Trigonal SrPbWO6 from first principles

This crystal was built from SrPbTeO6 (P312; itself a constructed crystal) by replacing Te by W.

Structure relaxed by r2SCAN in our DFT code. Also run on that structure: the hybrid HSE06 (our DFT code). Relaxed separately: PBEsol (our DFT code).

Computing times, on virtual CPUs of a shared AMD EPYC server
Method | k-points | One run
r2SCAN (our DFT code) | 5×5×5 | 26 s on 1 CPU
PBEsol (our DFT code) | 5×5×5 | 24 s on 1 CPU
TASK (GPAW) | 5×5×5 | not given
TASK (GPAW, second run) | 5×5×5 | not given
TASK (VASP) | 5×5×5 | not given
SCAN0 (VASP) | 3×3×3 | not given
HSE06 (our DFT code) | 3×3×3 | 48 s on 1 CPU
One run is the wall time to compute the 9-atom cell from scratch, at fixed geometry with those k-points, plus any analysis of its bands, orbitals and charges, which differs between methods.

Spin-orbit coupling is left out of the properties listed below, though the crystal holds Pb and W.

Band gap (eV): r2SCAN gives 1.91, HSE06 gives 2.81, PBEsol gives 1.51
Formation energy (eV/atom): r2SCAN gives −2.105, PBEsol gives −1.984
Volume per atom (Å³): r2SCAN gives 15.17, PBEsol gives 15.07
Bulk modulus (GPa): PBEsol gives 83
Harmonic-mean electron mass (m_e): r2SCAN gives 0.504, PBEsol gives 0.460
Harmonic-mean hole mass (m_e): r2SCAN gives 4.72, PBEsol gives 4.50

In r2SCAN the gap is indirect; the valence edge is mainly O p; the conduction edge is mainly W d, O p and Pb s. SCAN0 typically makes a semiconductor's gap 0.7 eV too wide. The hybrid SCAN0 in the program VASP disagrees on the band gap, giving 3.74 eV. TASK in the program GPAW disagrees on the harmonic-mean electron mass, giving 0.634 m_e.

At 0 K, r2SCAN finds a vibration that is very soft or unstable, though local-orbital PBEsol in the program CP2K finds no imaginary vibration at the zone centre.

The crystal is trigonal (P312). Its primitive cell in extended XYZ format, in Å:
9
Lattice="0 2.7449 -4.7543 0 2.7449 4.7543 5.2301 0 0" pbc="T T T"
O 3.724 1.172 -1.724
O 3.724 3.652 -2.877
O 3.724 3.41 -0.153
O 1.506 4.317 -1.724
O 1.506 1.838 -2.877
O 1.506 2.079 -0.153
Sr 0 0 0
W 2.615 2.745 -1.585
Pb 2.615 2.745 1.585